Relaxed structures: Cmcm YGe3(010) on F-43m AlSb(100)

5 cells of YGe3(010) on 4 of AlSb(100), with [10-2] along [01-1]; the film is strained by +0.3% and −2.5% in the plane and +0.9% along its normal. The learned potential PET-MAD placed the film on the substrate, for up to three pairs of terminations. DFT then relaxed up to 6 Å on each side of the interface, with the rest of the substrate held and the rest of the film rigid, and the same atoms of each slab alone.

The strained slab of Cmcm YGe3(010) alone (60 Ge and 20 Y atoms), relaxed in r2SCAN+rVV10:
80
Lattice="0 8.7189 0 -8.7189 0 0 0 0 32" pbc="T T F"
Y -4.785 0.59 6.626
Y -8.272 2.333 6.626
Y -3.041 4.077 6.626
Y -6.529 5.821 6.626
Y -1.297 7.565 6.626
Ge -2.169 1.462 7.291
Ge -5.656 3.206 7.291
Ge -0.425 4.95 7.291
Ge -3.913 6.693 7.291
Ge -7.4 8.437 7.291
Ge -6.528 1.461 8.959
Ge -1.297 3.205 8.959
Ge -4.784 4.949 8.959
Ge -8.272 6.693 8.959
Ge -3.041 8.436 8.959
Y -0.425 0.589 9.939
Y -3.912 2.333 9.939
Y -7.4 4.077 9.939
Y -2.169 5.821 9.939
Y -5.656 7.564 9.939
Ge -4.782 0.588 12.213
Ge -2.168 1.46 12.187
Ge -8.27 2.331 12.213
Ge -5.656 3.204 12.187
Ge -3.039 4.075 12.213
Ge -0.424 4.948 12.187
Ge -6.526 5.819 12.213
Ge -3.912 6.692 12.187
Ge -1.295 7.563 12.213
Ge -7.4 8.435 12.187
Ge -4.782 0.59 14.685
Ge -2.167 1.461 14.659
Ge -8.27 2.334 14.685
Ge -5.654 3.205 14.659
Ge -3.039 4.077 14.685
Ge -0.423 4.949 14.659
Ge -6.526 5.821 14.685
Ge -3.911 6.692 14.659
Ge -1.295 7.565 14.685
Ge -7.398 8.436 14.659
Y -6.528 1.46 16.948
Y -1.296 3.204 16.948
Y -4.784 4.948 16.948
Y -8.271 6.692 16.948
Y -3.04 8.435 16.948
Ge -0.424 0.589 17.95
Ge -3.912 2.332 17.95
Ge -7.4 4.076 17.95
Ge -2.168 5.82 17.95
Ge -5.656 7.564 17.95
Ge -4.784 0.588 19.532
Ge -8.272 2.332 19.532
Ge -3.04 4.076 19.532
Ge -6.528 5.82 19.532
Ge -1.297 7.563 19.532
Y -2.167 1.46 20.537
Y -5.655 3.204 20.537
Y -0.424 4.947 20.537
Y -3.911 6.691 20.537
Y -7.399 8.435 20.537
Ge -0.42 0.597 22.817
Ge -6.529 1.458 22.841
Ge -3.907 2.341 22.817
Ge -1.298 3.202 22.841
Ge -7.395 4.085 22.817
Ge -4.785 4.945 22.841
Ge -2.163 5.828 22.817
Ge -8.273 6.689 22.841
Ge -5.651 7.572 22.817
Ge -3.041 8.433 22.841
Ge -0.42 0.585 25.317
Ge -6.521 1.462 25.334
Ge -3.907 2.329 25.317
Ge -1.29 3.205 25.334
Ge -7.395 4.073 25.317
Ge -4.777 4.949 25.334
Ge -2.163 5.817 25.317
Ge -8.265 6.693 25.334
Ge -5.651 7.561 25.317
Ge -3.033 8.437 25.334

The interface (32 Al, 60 Ge, 32 Sb and 20 Y atoms), relaxed in r2SCAN+rVV10:
144
Lattice="0 8.7189 0 -8.7189 0 0 0 0 60.48" pbc="T T F"
Sb -2.275 0.003 7.738
Sb -6.635 4.363 7.738
Al -2.163 1.557 9.746
Al -6.522 5.917 9.746
Al -6.527 2.814 9.752
Al -2.167 7.173 9.752
Sb -8.706 2.181 11.148
Sb -4.342 2.196 11.141
Sb -4.346 6.54 11.148
Sb -8.702 6.556 11.141
Al -8.699 0.006 12.704
Al -4.381 0.01 12.692
Al -4.339 4.366 12.704
Al -0.022 4.369 12.692
Sb -6.539 0 14.232
Sb -2.18 0 14.232
Sb -6.539 4.359 14.232
Sb -2.18 4.359 14.232
Al -6.539 2.18 15.774
Al -2.18 2.18 15.774
Al -6.539 6.539 15.774
Al -2.18 6.539 15.774
Sb -4.359 2.18 17.315
Sb 0 2.18 17.315
Sb -4.359 6.539 17.315
Sb 0 6.539 17.315
Al -4.359 0 18.856
Al 0 0 18.856
Al -4.359 4.359 18.856
Al 0 4.359 18.856
Sb -6.539 0 20.397
Sb -2.18 0 20.397
Sb -6.539 4.359 20.397
Sb -2.18 4.359 20.397
Al -6.539 2.18 21.939
Al -2.18 2.18 21.939
Al -6.539 6.539 21.939
Al -2.18 6.539 21.939
Sb -4.359 2.18 23.48
Sb 0 2.18 23.48
Sb -4.359 6.539 23.48
Sb 0 6.539 23.48
Al -4.359 0 25.021
Al 0 0 25.021
Al -4.359 4.359 25.021
Al 0 4.359 25.021
Sb -6.539 0 26.563
Sb -2.18 0 26.563
Sb -6.539 4.359 26.563
Sb -2.18 4.359 26.563
Al -6.429 2.136 28.056
Al -2.3 2.223 28.056
Al -2.272 6.481 28.154
Al -6.454 6.598 28.154
Sb -0.005 2.178 29.369
Sb -0.004 6.54 29.593
Sb -4.365 2.182 29.732
Sb -4.364 6.54 29.893
Al -0.958 0.061 30.797
Al -7.78 4.295 30.795
Al -3.629 0.098 31.338
Al -5.107 4.264 31.337
Sb -7.503 0.478 32.322
Sb -1.24 3.917 32.321
Y -1.793 1.221 33.817
Y -6.951 3.167 33.819
Y -0.013 6.555 33.813
Y -3.551 4.789 34.015
Y -5.193 8.321 34.017
Ge -4.372 2.195 34.82
Ge -6.162 5.738 34.814
Ge -2.583 7.372 34.816
Ge -7.884 0.481 34.998
Ge -0.861 3.907 34.997
Ge -6.095 1.361 36.447
Ge -2.649 3.029 36.447
Ge -7.84 4.846 36.45
Ge -4.372 6.554 36.416
Ge -0.904 8.263 36.452
Y -3.501 0.43 37.402
Y -0.013 2.195 37.403
Y -5.244 3.96 37.402
Y -1.77 5.663 37.403
Y -6.974 7.446 37.404
Ge -7.86 0.452 39.657
Ge -1.756 1.322 39.683
Ge -4.372 2.196 39.657
Ge -6.987 3.066 39.683
Ge -0.885 3.939 39.657
Ge -3.5 4.81 39.683
Ge -6.116 5.683 39.657
Ge -0.012 6.554 39.683
Ge -2.629 7.427 39.657
Ge -5.244 8.297 39.683
Ge -7.861 0.45 42.129
Ge -4.373 2.194 42.129
Ge -0.885 3.938 42.129
Ge -6.117 5.682 42.129
Ge -2.629 7.426 42.129
Ge -1.758 1.322 42.156
Ge -6.99 3.066 42.156
Ge -3.502 4.81 42.156
Ge -0.014 6.554 42.156
Ge -5.246 8.297 42.156
Y -6.116 1.324 44.418
Y -2.629 3.067 44.418
Y -7.86 4.811 44.418
Y -4.372 6.555 44.418
Y -0.885 8.299 44.418
Ge -3.501 0.452 45.42
Ge -0.013 2.196 45.42
Ge -5.244 3.939 45.42
Ge -1.757 5.683 45.42
Ge -6.988 7.427 45.42
Ge -1.757 1.324 47.002
Ge -6.988 3.068 47.002
Ge -3.501 4.812 47.002
Ge -0.013 6.555 47.002
Ge -5.244 8.299 47.002
Y -7.86 0.451 48.007
Y -4.372 2.195 48.007
Y -0.884 3.939 48.007
Y -6.116 5.682 48.007
Y -2.628 7.426 48.007
Ge -3.509 0.447 50.287
Ge -6.114 1.325 50.311
Ge -0.022 2.191 50.287
Ge -2.626 3.069 50.311
Ge -5.253 3.935 50.287
Ge -7.857 4.813 50.311
Ge -1.766 5.678 50.287
Ge -4.37 6.556 50.311
Ge -6.997 7.422 50.287
Ge -0.882 8.3 50.311
Ge -3.497 0.447 52.787
Ge -6.118 1.317 52.804
Ge -0.01 2.191 52.787
Ge -2.63 3.061 52.804
Ge -5.241 3.934 52.787
Ge -7.861 4.804 52.804
Ge -1.754 5.678 52.787
Ge -4.374 6.548 52.804
Ge -6.985 7.422 52.787
Ge -0.886 8.292 52.804

The interface (32 Al, 60 Ge, 32 Sb and 20 Y atoms), relaxed in r2SCAN+rVV10:
144
Lattice="0 8.7189 0 -8.7189 0 0 0 0 57.6" pbc="T T F"
Sb -6.259 0.012 7.12
Sb -2.444 0.012 7.114
Sb -6.804 4.372 7.114
Sb -1.899 4.371 7.12
Al -8.712 0.039 7.852
Al -4.352 4.399 7.852
Al -6.523 2.194 8.7
Al -2.176 2.189 8.7
Al -6.535 6.549 8.7
Al -2.163 6.553 8.7
Sb -8.709 2.143 10.292
Sb -4.35 2.217 10.297
Sb -4.349 6.503 10.292
Sb -8.709 6.577 10.297
Al -4.359 0 11.83
Al 0 0 11.83
Al -4.359 4.359 11.83
Al 0 4.359 11.83
Sb -6.539 0 13.371
Sb -2.18 0 13.371
Sb -6.539 4.359 13.371
Sb -2.18 4.359 13.371
Al -6.539 2.18 14.913
Al -2.18 2.18 14.913
Al -6.539 6.539 14.913
Al -2.18 6.539 14.913
Sb -4.359 2.18 16.454
Sb 0 2.18 16.454
Sb -4.359 6.539 16.454
Sb 0 6.539 16.454
Al -4.359 0 17.995
Al 0 0 17.995
Al -4.359 4.359 17.995
Al 0 4.359 17.995
Sb -6.539 0 19.536
Sb -2.18 0 19.536
Sb -6.539 4.359 19.536
Sb -2.18 4.359 19.536
Al -6.539 2.18 21.078
Al -2.18 2.18 21.078
Al -6.539 6.539 21.078
Al -2.18 6.539 21.078
Sb -4.359 2.18 22.619
Sb 0 2.18 22.619
Sb -4.359 6.539 22.619
Sb 0 6.539 22.619
Al -4.359 0 24.16
Al 0 0 24.16
Al -4.359 4.359 24.16
Al 0 4.359 24.16
Sb -2.219 0.011 25.709
Sb -2.141 4.347 25.709
Sb -6.577 4.374 25.712
Sb -6.501 8.703 25.712
Al -6.54 2.179 27.24
Al -2.181 6.539 27.24
Al -2.181 2.179 27.294
Al -6.54 6.538 27.308
Sb -8.696 1.956 28.777
Sb -4.385 2.4 28.777
Sb -4.333 6.172 28.771
Sb -0.029 6.903 28.772
Al -8.667 4.435 29.661
Al -4.414 8.64 29.661
Ge -8.324 1.294 31.404
Ge -4.759 3.061 31.404
Ge -3.966 5.556 31.395
Ge -0.397 7.517 31.396
Ge -5.862 0.391 31.602
Ge -7.22 3.964 31.603
Ge -1.512 4.667 31.551
Ge -2.85 8.409 31.55
Ge -2.182 2.178 31.795
Ge -6.54 6.537 31.858
Y -2.182 6.537 33.736
Y -4 1.263 33.86
Y -0.363 3.093 33.861
Y -5.663 4.769 33.94
Y -7.419 8.305 33.939
Ge -1.327 0.448 34.826
Ge -3.036 3.907 34.826
Ge -6.541 2.178 34.907
Ge -8.285 5.698 34.854
Ge -4.798 7.376 34.854
Ge -8.285 1.306 36.43
Ge -4.798 3.05 36.43
Ge -1.31 4.794 36.43
Ge -6.541 6.538 36.43
Ge -3.054 8.281 36.43
Y -5.669 0.433 37.434
Y -2.182 2.177 37.434
Y -7.413 3.921 37.434
Y -3.925 5.665 37.434
Y -0.438 7.409 37.434
Ge -1.31 0.434 39.697
Ge -3.925 1.305 39.723
Ge -6.541 2.178 39.697
Ge -0.437 3.048 39.723
Ge -3.054 3.922 39.697
Ge -5.669 4.792 39.723
Ge -8.285 5.665 39.697
Ge -2.181 6.536 39.723
Ge -4.798 7.409 39.697
Ge -7.412 8.28 39.723
Ge -1.311 0.433 42.169
Ge -3.927 1.304 42.196
Ge -6.542 2.176 42.169
Ge -0.44 3.048 42.196
Ge -3.054 3.92 42.169
Ge -5.671 4.792 42.196
Ge -8.286 5.664 42.169
Ge -2.183 6.536 42.196
Ge -4.798 7.408 42.169
Ge -7.415 8.28 42.196
Y -8.285 1.306 44.458
Y -4.798 3.05 44.458
Y -1.31 4.793 44.458
Y -6.541 6.537 44.458
Y -3.054 8.281 44.458
Ge -5.67 0.434 45.459
Ge -2.182 2.178 45.459
Ge -7.413 3.922 45.459
Ge -3.926 5.665 45.459
Ge -0.438 7.409 45.459
Ge -3.922 1.303 47.044
Ge -0.434 3.047 47.044
Ge -5.666 4.791 47.044
Ge -2.178 6.535 47.044
Ge -7.41 8.278 47.044
Y -1.308 0.429 47.995
Y -6.54 2.173 47.995
Y -3.052 3.917 47.995
Y -8.283 5.661 47.995
Y -4.796 7.404 47.995
Ge -5.659 0.437 50.453
Ge -8.284 1.303 50.467
Ge -2.171 2.181 50.453
Ge -4.796 3.047 50.467
Ge -7.402 3.925 50.453
Ge -1.309 4.79 50.467
Ge -3.915 5.669 50.453
Ge -6.54 6.534 50.467
Ge -0.427 7.412 50.453
Ge -3.053 8.278 50.467

The strained slab of Cmcm YGe3(010) alone (60 Ge and 20 Y atoms), relaxed in r2SCAN+rVV10:
80
Lattice="0 8.7189 0 -8.7189 0 0 0 0 33.6" pbc="T T F"
Ge -5.755 6.238 6.873
Ge -7.955 0.913 7.186
Ge -2.487 2.156 7.207
Ge -7.051 4.158 7.222
Ge -0.707 7.609 7.152
Ge -4.724 3.045 7.383
Ge -1.13 5.217 7.35
Ge -5.713 8.652 7.387
Ge -3.625 5.305 7.534
Ge -2.964 8.516 7.685
Y -0.378 3.055 9.285
Y -4.033 1.294 9.849
Y -5.595 4.801 9.83
Y -2.196 6.577 9.864
Y -7.475 8.254 9.868
Ge -1.338 0.516 10.737
Ge -6.613 2.208 10.741
Ge -2.985 3.892 10.717
Ge -8.266 5.598 10.737
Ge -4.822 7.41 10.778
Ge -8.287 1.309 12.324
Ge -4.8 3.053 12.324
Ge -1.312 4.796 12.324
Ge -6.544 6.54 12.324
Ge -3.056 8.284 12.324
Y -5.671 0.436 13.328
Y -2.184 2.18 13.328
Y -7.415 3.924 13.328
Y -3.928 5.667 13.328
Y -0.44 7.411 13.328
Ge -1.312 0.437 15.591
Ge -3.927 1.307 15.617
Ge -6.544 2.18 15.591
Ge -0.44 3.051 15.617
Ge -3.056 3.924 15.591
Ge -5.671 4.795 15.617
Ge -8.287 5.668 15.591
Ge -2.183 6.538 15.617
Ge -4.8 7.412 15.591
Ge -7.415 8.282 15.617
Ge -1.313 0.435 18.063
Ge -3.929 1.307 18.09
Ge -6.544 2.179 18.063
Ge -0.442 3.051 18.09
Ge -3.057 3.923 18.063
Ge -5.673 4.795 18.09
Ge -8.288 5.667 18.063
Ge -2.186 6.538 18.09
Ge -4.8 7.41 18.063
Ge -7.417 8.282 18.09
Y -8.287 1.308 20.352
Y -4.8 3.052 20.352
Y -1.312 4.796 20.352
Y -6.543 6.54 20.352
Y -3.056 8.284 20.352
Ge -5.672 0.437 21.354
Ge -2.184 2.18 21.354
Ge -7.416 3.924 21.354
Ge -3.928 5.668 21.354
Ge -0.441 7.412 21.354
Ge -3.924 1.306 22.938
Ge -0.437 3.05 22.938
Ge -5.668 4.793 22.938
Ge -2.18 6.537 22.938
Ge -7.412 8.281 22.938
Y -1.311 0.432 23.89
Y -6.542 2.176 23.89
Y -3.054 3.919 23.89
Y -8.286 5.663 23.89
Y -4.798 7.407 23.89
Ge -5.661 0.44 26.347
Ge -2.174 2.184 26.347
Ge -7.405 3.928 26.347
Ge -3.917 5.671 26.347
Ge -0.43 7.415 26.347
Ge -8.286 1.305 26.361
Ge -4.799 3.049 26.361
Ge -1.311 4.793 26.361
Ge -6.542 6.537 26.361
Ge -3.055 8.28 26.361
